Relaxed crystal structures

Ba2CO4 (Pnma), relaxed in r2SCAN:
{"group": "Pnma", "cell": {"a": 7.433, "b": 5.538, "c": 9.619}, "sites": [["Ba", "4c", 0.6532, 0.25, 0.4036], ["Ba", "4c", 0.9894, 0.25, 0.6837], ["C", "4c", 0.2427, 0.25, 0.4163], ["O", "4c", 0.0552, 0.25, 0.407], ["O", "4c", 0.3041, 0.25, 0.5564], ["O", "8d", 0.3118, 0.0415, 0.351]]}

Sr2GeO4 (Pnma), relaxed in r2SCAN:
{"group": "Pnma", "cell": {"a": 7.18, "b": 5.754, "c": 10.1}, "sites": [["Sr", "4c", 0.6472, 0.25, 0.4371], ["Sr", "4c", 0.9981, 0.25, 0.6989], ["Ge", "4c", 0.2144, 0.25, 0.4214], ["O", "4c", 0.9736, 0.25, 0.4327], ["O", "4c", 0.3219, 0.25, 0.5798], ["O", "8d", 0.3025, 0.0004, 0.3448]]}

Ba2PbO4 (Pbam), relaxed in PBEsol:
{"group": "Pbam", "cell": {"a": 6.476, "b": 10.571, "c": 3.585}, "sites": [["Ba", "4h", 0.0692, 0.322, 0.5], ["Pb", "2a", 0, 0, 0], ["O", "4h", 0.2113, 0.0526, 0.5], ["O", "4g", 0.3717, 0.3141, 0]]}

Sr2PbO4 (Pbam), relaxed in PBEsol:
{"group": "Pbam", "cell": {"a": 6.138, "b": 10.075, "c": 3.501}, "sites": [["Sr", "4h", 0.0749, 0.3188, 0.5], ["Pb", "2a", 0, 0, 0], ["O", "4h", 0.2264, 0.0511, 0.5], ["O", "4g", 0.3663, 0.3053, 0]]}
